Relaxed structures from a DFT study of these cases:
- off-center Cl on Al's site in CuAl2 (I4/mcm)
- interstitial Cl in CuAl2 (I4/mcm)
- off-center Cl on Cu's site in CuAl2 (I4/mcm)

They can include metastable forms and reference structures, such as a clean host or a free molecule. Learned potentials proposed many of the starting structures, and made any amorphous part.

A periodic cell (Al128ClCu64), relaxed in r2SCAN:
193
Lattice="-12.0028 0 -9.6007 0 12.0028 -9.6007 12.0028 0 -9.6007" pbc="T T T"
Al 1.409 10.411 -26.343
Al -2.141 11.143 -26.306
Al 0.951 8.051 -23.98
Al -0.951 9.953 -23.98
Al -3.967 11.046 -23.99
Al 2.091 11.093 -23.863
Cu 0.004 5.994 -22.787
Cu -3.008 9.007 -22.787
Cu 3.008 8.998 -22.787
Al 0.952 3.959 -21.595
Al -2.042 5.042 -21.59
Al -3.96 6.96 -21.59
Al 2.039 6.963 -21.596
Al -0.952 8.05 -21.589
Al 5.043 8.05 -21.595
Al -5.043 9.954 -21.595
Al 0.952 9.954 -21.589
Al -2.039 11.041 -21.596
Al 3.96 11.044 -21.59
Cu -0.002 6.005 -20.393
Cu -2.997 9 -20.393
Cu 2.997 9.004 -20.393
Cu 0.002 11.999 -20.393
Al -9.862 11.143 -19.298
Al 0.967 2.091 -19.228
Al -0.962 3.974 -19.199
Al -3.951 5.051 -19.199
Al 2.037 5.052 -19.207
Al -2.04 6.962 -19.198
Al 3.95 6.965 -19.207
Al -5.029 8.04 -19.199
Al 0.952 8.05 -19.204
Al 6.911 8.035 -19.228
Al -6.911 9.969 -19.228
Al -0.952 9.954 -19.204
Al 5.029 9.964 -19.199
Al -3.95 11.039 -19.207
Al 2.04 11.042 -19.198
Al 7.968 11.081 -19.194
Cu 0 0.124 -18.001
Cu -3.008 3.027 -17.993
Cu 3.008 3.027 -18.01
Cu -5.975 5.994 -17.993
Cu 0 6.013 -18.001
Cu 5.975 5.994 -18.01
Cu -8.878 9.002 -18.001
Cu -2.989 9.002 -18.001
Cu 2.989 9.002 -18.001
Cu 8.878 9.002 -18.001
Cu 0 11.991 -18.001
Al -4.009 1.009 -16.788
Al 2.079 1.034 -16.809
Al -0.967 2.091 -16.775
Al -5.047 3.955 -16.794
Al 0.962 3.974 -16.804
Al -7.993 4.993 -16.788
Al -2.037 5.052 -16.796
Al 3.951 5.051 -16.804
Al 7.968 6.923 -16.809
Al -3.95 6.965 -16.796
Al 2.04 6.962 -16.805
Al -6.911 8.035 -16.775
Al -0.952 8.05 -16.798
Al 5.029 8.04 -16.804
Al -5.029 9.964 -16.804
Al 0.952 9.954 -16.798
Al 6.911 9.969 -16.775
Al -2.04 11.042 -16.805
Al 3.95 11.039 -16.796
Al -7.968 11.081 -16.809
Al -9.862 6.861 -16.705
Al 10.594 7.593 -16.742
Cu -0.007 0.01 -15.591
Cu -3.006 3.021 -15.588
Cu 3.007 3.018 -15.598
Cu -5.981 5.996 -15.588
Cu 0.002 6.005 -15.61
Cu 5.984 5.995 -15.598
Cu -8.992 8.995 -15.591
Cu -2.997 9.004 -15.61
Cu 2.997 9 -15.61
Cu 8.992 9.009 -15.591
Cu -0.002 11.999 -15.61
Al -2.044 0.966 -14.389
Al 3.989 0.988 -14.4
Al -5.049 2.048 -14.397
Al 6.953 2.049 -14.397
Al 0.959 2.051 -14.392
Al -6.954 3.953 -14.397
Al -0.952 3.959 -14.408
Al 5.049 3.953 -14.397
Al -9.959 5.035 -14.389
Al 2.042 5.042 -14.413
Al 8.014 5.013 -14.4
Al -3.948 5.054 -14.393
Al -8.036 6.958 -14.389
Al -2.039 6.963 -14.407
Al 3.96 6.96 -14.413
Al -5.043 8.05 -14.408
Al 0.952 8.05 -14.414
Al 6.951 8.043 -14.392
Al -6.951 9.961 -14.392
Al -0.952 9.954 -14.414
Al 5.043 9.954 -14.408
Al -3.96 11.044 -14.413
Al 2.039 11.041 -14.407
Al 9.912 6.911 -14.262
Cu -6.001 0.002 -13.201
Cu -0.004 0.008 -13.186
Cu 6.001 0.001 -13.201
Cu -9 3.001 -13.201
Cu -3.003 3.001 -13.201
Cu 3.002 3.001 -13.201
Cu 9.001 3.001 -13.201
Cu -6.001 5.999 -13.201
Cu -0.004 5.994 -13.216
Cu 6.001 6 -13.201
Cu -3.008 8.998 -13.216
Cu 3.008 9.007 -13.216
Al 2.091 6.911 -12.14
Al -2.091 11.093 -12.14
Al -3.948 0.947 -12.009
Al 2.042 0.959 -11.989
Al 8.014 0.988 -12.002
Al -6.954 2.048 -12.005
Al -0.952 2.043 -11.994
Al 5.049 2.049 -12.005
Al -5.049 3.953 -12.005
Al 0.959 3.95 -12.01
Al 6.953 3.953 -12.005
Al -2.044 5.035 -12.013
Al 3.989 5.013 -12.002
Al -8.055 5.054 -12.009
Al -3.967 6.958 -12.013
Al 5.052 8.043 -12.01
Al -0.951 8.051 -12.023
Al -5.052 9.961 -12.01
Al 0.951 9.953 -12.023
Al 3.967 11.046 -12.013
Cu -5.981 0.006 -10.814
Cu 5.984 0.007 -10.804
Cu -8.996 3.021 -10.814
Cu -3.006 2.98 -10.814
Cu 3.007 2.983 -10.804
Cu 8.995 3.018 -10.804
Cu -6.022 5.996 -10.814
Cu -0.007 5.991 -10.811
Cu 6.019 5.995 -10.804
Cu -3.011 8.995 -10.811
Cu 3.011 9.009 -10.811
Al -2.141 6.861 -9.697
Al 1.409 7.593 -9.66
Al -1.409 10.411 -9.66
Al -2.037 0.949 -9.606
Al -7.993 1.009 -9.614
Al 3.951 0.951 -9.598
Al 9.924 1.034 -9.593
Al -5.047 2.047 -9.608
Al 0.962 2.028 -9.598
Al 6.949 2.053 -9.597
Al -0.967 3.91 -9.627
Al 5.054 3.948 -9.597
Al -6.955 3.955 -9.608
Al -4.009 4.993 -9.614
Al 2.079 4.968 -9.593
Al 4.035 6.923 -9.593
Cu -5.975 0.008 -8.409
Cu 5.975 0.008 -8.392
Cu -3.008 2.974 -8.409
Cu 3.008 2.974 -8.392
Cu 0 5.877 -8.401
Cl 0 9.002 -8.401
Al 2.037 0.949 -7.195
Al -3.951 0.951 -7.203
Al -0.962 2.028 -7.203
Al 5.047 2.047 -7.193
Al -6.949 2.053 -7.204
Al -5.054 3.948 -7.204
Al 0.967 3.91 -7.174
Al -2.079 4.968 -7.208
Cu -5.984 0.007 -5.998
Cu 5.981 0.006 -5.988
Cu -3.007 2.983 -5.998
Cu 3.006 2.98 -5.988
Cu 0.007 5.991 -5.991
Al 3.948 0.947 -4.792
Al -2.042 0.959 -4.812
Al 0.952 2.043 -4.807
Al -0.959 3.95 -4.792
Cu 0.004 0.008 -3.615
Al 2.044 0.966 -2.412
Al -0.959 2.051 -2.409
Cu 0.007 0.01 -1.21

A periodic cell (Al128ClCu63), relaxed in r2SCAN:
192
Lattice="-12.0028 0 -9.6007 0 12.0028 -9.6007 12.0028 0 -9.6007" pbc="T T T"
Cu -0.019 11.969 -27.574
Al 0.952 9.938 -26.361
Al -2.057 11.04 -26.384
Cu 0.002 11.994 -25.164
Al 0.958 8.065 -24
Al -0.962 9.961 -23.986
Al 2.052 11.044 -23.986
Al -3.949 11.052 -24.001
Cu -0.006 6.04 -22.81
Cu -3.014 9.012 -22.802
Cu 3.01 9.007 -22.788
Cu 6.016 11.999 -22.8
Al 1.022 4.089 -21.579
Al 2.046 6.977 -21.597
Al -0.968 8.085 -21.61
Al -5.057 9.958 -21.608
Al 0.966 9.966 -21.591
Al -2.049 11.05 -21.597
Al 3.97 11.051 -21.598
Cu -0.004 6.085 -20.4
Cu -3.019 9.006 -20.406
Cu 3.016 9.008 -20.395
Al -1.031 4.082 -19.236
Al -3.95 5.038 -19.214
Al 2.056 5.088 -19.163
Al -2.054 6.973 -19.203
Al 3.975 6.975 -19.195
Al -5.056 8.042 -19.203
Al 6.952 8.033 -19.202
Al 0.964 8.083 -19.189
Al -6.971 9.944 -19.185
Al -0.968 9.967 -19.214
Al 5.053 9.96 -19.196
Al 7.978 10.942 -19.203
Al -3.972 11.051 -19.208
Al 2.047 11.051 -19.205
Al -9.947 10.918 -19.105
Al 0.952 2.412 -18.854
Cu -3.005 3.023 -18
Cu 3.08 3.022 -17.968
Cu -5.991 5.992 -18.002
Cu 0.002 6.038 -17.989
Cu 6.002 6.004 -18.001
Cu -8.986 8.942 -17.967
Cu -3.014 9.007 -18.014
Cu 3.009 9.014 -17.997
Cu 8.992 8.981 -17.996
Cu -6.023 11.999 -18.008
Al 2.049 0.923 -16.791
Al -3.973 0.961 -16.776
Al -0.925 2.051 -16.793
Al -5.044 3.953 -16.8
Al -2.038 5.058 -16.789
Al 3.964 5.062 -16.779
Al -3.959 6.949 -16.812
Al 2.051 6.972 -16.79
Al 8.038 6.956 -16.8
Al -6.952 8.026 -16.787
Al 5.043 8.041 -16.794
Al -0.963 8.066 -16.801
Al 6.943 9.942 -16.787
Al -5.052 9.954 -16.809
Al 0.959 9.962 -16.813
Al -8.051 11.029 -16.781
Al -2.056 11.045 -16.82
Al 3.952 11.052 -16.803
Al 0.992 4.039 -16.697
Cu -2.982 3.001 -15.605
Cu 3.01 2.992 -15.58
Cu -6 5.988 -15.603
Cu 0.001 6.029 -15.583
Cu 5.999 5.994 -15.6
Cu -8.992 8.983 -15.577
Cu -3.016 8.987 -15.623
Cu 3.003 9.004 -15.599
Cu 8.997 8.998 -15.598
Cu -6 11.987 -15.602
Cu -0.003 11.993 -15.647
Cu 6.008 11.999 -15.606
Al 3.965 0.949 -14.388
Al -2.034 0.954 -14.396
Al 0.965 2.034 -14.39
Al 6.945 2.027 -14.415
Al -5.041 2.052 -14.401
Al -6.958 3.954 -14.404
Al -0.947 3.957 -14.394
Al 5.048 3.955 -14.391
Al -3.96 5.034 -14.402
Al -9.964 5.067 -14.418
Al 2.067 5.057 -14.361
Al 8.034 5.061 -14.426
Al -8.042 6.949 -14.389
Al -2.054 6.938 -14.411
Al 3.967 6.958 -14.4
Al 9.949 6.97 -14.408
Al -5.053 8.031 -14.414
Al 6.958 8.038 -14.405
Al 0.962 8.052 -14.382
Al -0.962 9.927 -14.448
Al 5.052 9.95 -14.413
Al -6.954 9.954 -14.393
Al -3.947 11.037 -14.415
Al 2.059 11.052 -14.4
Cu -0.008 11.939 -13.253
Cu -5.999 0.002 -13.205
Cu 0.004 0.001 -13.18
Cu -9.01 3.035 -13.202
Cu -2.995 2.997 -13.207
Cu 3.007 2.996 -13.188
Cu 8.924 3.028 -13.242
Cu -6.007 5.996 -13.203
Cu 0 5.986 -13.195
Cu 6.001 5.999 -13.199
Cu -3.017 8.957 -13.229
Cu 3.017 8.973 -13.203
Al -2.027 10.932 -12.06
Al 8.115 0.916 -12.001
Al -3.965 0.957 -12.003
Al 2.053 0.953 -11.991
Al -0.955 2.047 -12.001
Al 5.051 2.038 -11.998
Al -6.949 2.06 -11.999
Al 0.958 3.949 -11.994
Al -5.037 3.962 -12.005
Al 6.952 3.954 -11.997
Al -2.043 5.037 -12.001
Al 3.961 5.042 -11.992
Al -8.044 5.059 -11.994
Al 9.942 5.084 -12.039
Al -3.964 6.934 -12.013
Al 2.036 6.95 -11.989
Al 8.029 6.971 -12.004
Al -6.948 8.045 -12.001
Al -0.977 8.022 -12.013
Al 5.049 8.029 -11.995
Al 0.949 9.909 -12.03
Al -5.031 9.95 -12.019
Al 3.996 10.954 -11.982
Cu -6.023 -0.001 -10.802
Cu 0 0.006 -10.802
Cu 6.025 0.001 -10.806
Cu -8.997 3.016 -10.783
Cu -3.002 2.996 -10.808
Cu 3.005 2.997 -10.794
Cu 9.041 2.964 -10.82
Cu -6 6.002 -10.803
Cu 0 6 -10.797
Cu 6.009 5.991 -10.799
Cu -3.009 8.963 -10.81
Cu 2.997 8.964 -10.786
Al -8.109 0.924 -9.615
Al -2.055 0.952 -9.613
Al 3.963 0.956 -9.603
Al -5.048 2.036 -9.607
Al 0.957 2.046 -9.602
Al 6.96 2.048 -9.616
Al -0.958 3.95 -9.605
Al -6.936 3.965 -9.603
Al 5.047 3.952 -9.6
Al -3.96 5.042 -9.607
Al 2.042 5.037 -9.598
Al 3.967 6.929 -9.587
Al -2.04 6.952 -9.602
Al 0.949 8.045 -9.582
Al -0.975 9.969 -9.596
Al 9.756 0.874 -9.41
Cu -0.006 0.001 -8.425
Cu 5.988 0.001 -8.401
Cu -3.006 2.996 -8.414
Cu 2.997 2.997 -8.398
Cu -0.001 5.99 -8.401
Al -3.966 0.95 -7.216
Al 2.037 0.955 -7.204
Al -6.947 2.025 -7.188
Al -0.966 2.034 -7.216
Al 5.045 2.053 -7.212
Al -5.052 3.953 -7.213
Al 0.946 3.955 -7.204
Al 3.966 5.032 -7.203
Al -2.065 5.054 -7.232
Al 2.05 6.934 -7.186
Al -0.96 8.057 -7.217
Cu -3.01 2.992 -6.024
Cu 2.985 3.006 -6.001
Cu -0.008 6.024 -6.012
Al 3.987 0.97 -4.855
Al -0.99 4.025 -4.879
Al -2.046 0.929 -4.812
Al 0.926 2.048 -4.819
Al -0.973 2.358 -2.693
Al 2.285 0.908 -2.623
Cl 0.225 0.918 -1.254

A periodic cell (Al127ClCu64), relaxed in r2SCAN:
192
Lattice="-12.0028 0 -9.6007 0 12.0028 -9.6007 12.0028 0 -9.6007" pbc="T T T"
Al -2.031 11.047 -26.403
Al 0.962 8.054 -24.007
Al -0.948 9.964 -24.007
Al -3.947 11.044 -23.999
Al 2.039 11.041 -23.999
Cu -0.001 6.013 -22.802
Cu -2.989 9.001 -22.802
Cu 2.998 9 -22.805
Cu -5.997 11.995 -22.799
Cu -0.002 12 -22.805
Al 0.959 3.971 -21.603
Al -2.038 5.049 -21.599
Al -3.953 6.964 -21.599
Al 2.046 6.958 -21.605
Al -0.948 8.054 -21.599
Al -5.031 9.961 -21.603
Al 0.959 9.961 -21.606
Al 6.942 9.968 -21.59
Al -2.044 11.048 -21.605
Al 3.949 11.038 -21.6
Cu 0.004 6.012 -20.405
Cu -2.99 9.006 -20.405
Cu 3.002 8.997 -20.408
Cu -6.019 11.99 -20.402
Al -10.035 10.969 -19.322
Al 0.939 2.055 -19.192
Al -0.963 3.978 -19.193
Al 2.046 5.039 -19.21
Al -3.947 5.055 -19.186
Al -2.033 6.969 -19.196
Al 3.966 6.959 -19.213
Al -5.025 8.039 -19.193
Al 6.959 8.044 -19.193
Al 0.96 8.055 -19.205
Al -6.947 9.941 -19.192
Al -0.947 9.962 -19.205
Al 5.047 9.953 -19.208
Al -3.963 11.048 -19.21
Al 2.034 11.036 -19.21
Al 8.032 11.048 -19.191
Cu 0.004 0.013 -18.007
Cu -3.002 3.012 -17.992
Cu 2.999 2.986 -18.009
Cu -5.99 6 -17.992
Cu 0.006 6.009 -18.005
Cu 6.004 6.001 -18.003
Cu -8.989 9.006 -18.007
Cu -2.993 9.008 -18.005
Cu 3.01 9.008 -18.008
Cu 9.003 9.012 -17.989
Cu -6.016 12.001 -18.009
Al 2.098 6.919 -16.905
Al -2.083 11.1 -16.905
Al 2.041 0.948 -16.808
Al -3.94 0.957 -16.8
Al -0.955 2.049 -16.794
Al -5.038 3.964 -16.792
Al 0.958 3.952 -16.812
Al 3.985 5.011 -16.809
Al -8.045 5.062 -16.8
Al -2.039 5.051 -16.795
Al -9.958 6.971 -16.802
Al -3.951 6.963 -16.795
Al 8.051 6.961 -16.798
Al -6.953 8.047 -16.794
Al 5.052 8.045 -16.804
Al -0.936 8.066 -16.809
Al -11.02 9.985 -16.805
Al -5.05 9.96 -16.812
Al 0.962 9.964 -16.8
Al 6.965 9.954 -16.792
Al -8.054 11.043 -16.808
Al 3.973 11.05 -16.817
Cu 0.004 0.006 -15.603
Cu -2.999 3.001 -15.595
Cu 3.002 2.986 -15.608
Cu -6.001 6.003 -15.595
Cu 0 6.002 -15.607
Cu 6.017 5.995 -15.607
Cu -8.996 9.006 -15.603
Cu -3 9.002 -15.607
Cu 3.011 9.021 -15.599
Cu 9.02 9.004 -15.597
Al 2.182 11.184 -14.512
Al 3.951 0.95 -14.406
Al -2.038 0.959 -14.402
Al -5.044 2.047 -14.397
Al 0.957 2.038 -14.403
Al 6.947 2.048 -14.404
Al -0.958 3.944 -14.4
Al 5.048 3.946 -14.404
Al -6.955 3.958 -14.397
Al -3.968 5.034 -14.397
Al 2.062 4.991 -14.398
Al 8.048 5.047 -14.404
Al -9.961 5.055 -14.398
Al -2.077 6.925 -14.422
Al 3.999 6.91 -14.414
Al -8.043 6.964 -14.402
Al 9.961 6.96 -14.407
Al 1.297 7.71 -14.445
Al -5.058 8.044 -14.4
Al 6.979 8.034 -14.404
Al -6.964 9.959 -14.403
Al 5.094 9.966 -14.434
Al -1.292 10.299 -14.445
Al -4.011 11.064 -14.398
Cu 5.977 0.001 -13.197
Cu -9.01 3.005 -13.198
Cu -3.007 2.99 -13.198
Cu 3.001 2.977 -13.197
Cu 8.99 3.018 -13.198
Cu -6.012 5.995 -13.198
Cu 0.006 5.962 -13.194
Cu 6.018 5.989 -13.198
Cu -3.041 9.008 -13.194
Cu 3.157 8.959 -13.202
Cl 0.357 9.359 -12.993
Al 2.036 0.948 -12
Al -3.965 0.951 -11.999
Al 7.982 1.01 -11.989
Al -6.97 2.032 -11.985
Al -0.955 2.044 -12.003
Al 5.043 2.042 -11.999
Al 11.015 2.106 -11.967
Al -5.059 3.943 -12
Al 0.966 3.941 -11.99
Al 6.953 3.952 -11.995
Al -8.051 5.037 -11.999
Al -2.057 5.02 -11.996
Al 4.01 4.982 -11.989
Al -3.982 6.945 -11.996
Al -1.198 7.804 -11.951
Al -6.958 8.048 -12.003
Al 5.107 8.014 -11.967
Al 3.948 11.016 -12.002
Al 2.144 6.857 -11.922
Al -2.145 11.146 -11.922
Cu -0.005 0.002 -10.807
Cu 5.977 0.001 -10.789
Cu -9.015 2.983 -10.801
Cu -3.007 2.995 -10.8
Cu 3.002 2.976 -10.789
Cu 8.984 3.03 -10.786
Cu -6.007 5.995 -10.8
Cu 0.01 6.004 -10.788
Cu 6.03 5.984 -10.786
Cu 3.052 8.945 -10.803
Cu -2.998 9.012 -10.788
Al -8.089 0.913 -9.597
Al 3.946 0.945 -9.589
Al -2.043 0.966 -9.612
Al 9.939 0.979 -9.578
Al -5.055 2.043 -9.601
Al 0.95 2.046 -9.607
Al 6.954 2.047 -9.589
Al -6.96 3.947 -9.601
Al -0.958 3.958 -9.592
Al 5.048 3.953 -9.589
Al -3.977 5.025 -9.597
Al 2.046 5.031 -9.59
Al 3.98 6.938 -9.578
Al 0.97 8.058 -9.59
Al -0.944 9.972 -9.59
Al -2.072 6.93 -9.515
Cu 0.006 0.01 -8.407
Cu 6.001 0.002 -8.395
Cu -3.002 3.003 -8.402
Cu 3.003 3.001 -8.395
Cu 0.01 6.002 -8.388
Al -3.991 0.985 -7.208
Al 2.048 0.972 -7.216
Al -6.958 2.044 -7.216
Al -0.957 2.051 -7.203
Al 5.064 2.064 -7.208
Al -5.047 3.955 -7.207
Al 0.952 3.964 -7.191
Al -2.041 5.05 -7.198
Al -0.931 8.071 -7.209
Cu -6.016 0.001 -6.007
Cu 0.018 0.011 -5.998
Cu 6.029 0.009 -6.006
Cu -3.007 3.017 -6.006
Cu 3.01 3.028 -6.006
Cu 0.002 6.019 -5.996
Al -2.093 0.999 -4.813
Al 4.046 1.046 -4.809
Al 0.964 2.093 -4.833
Al -0.968 3.978 -4.803
Cu -0.043 0.157 -3.601
Al 2.014 0.947 -2.401
Cu -0.057 0.051 -1.202
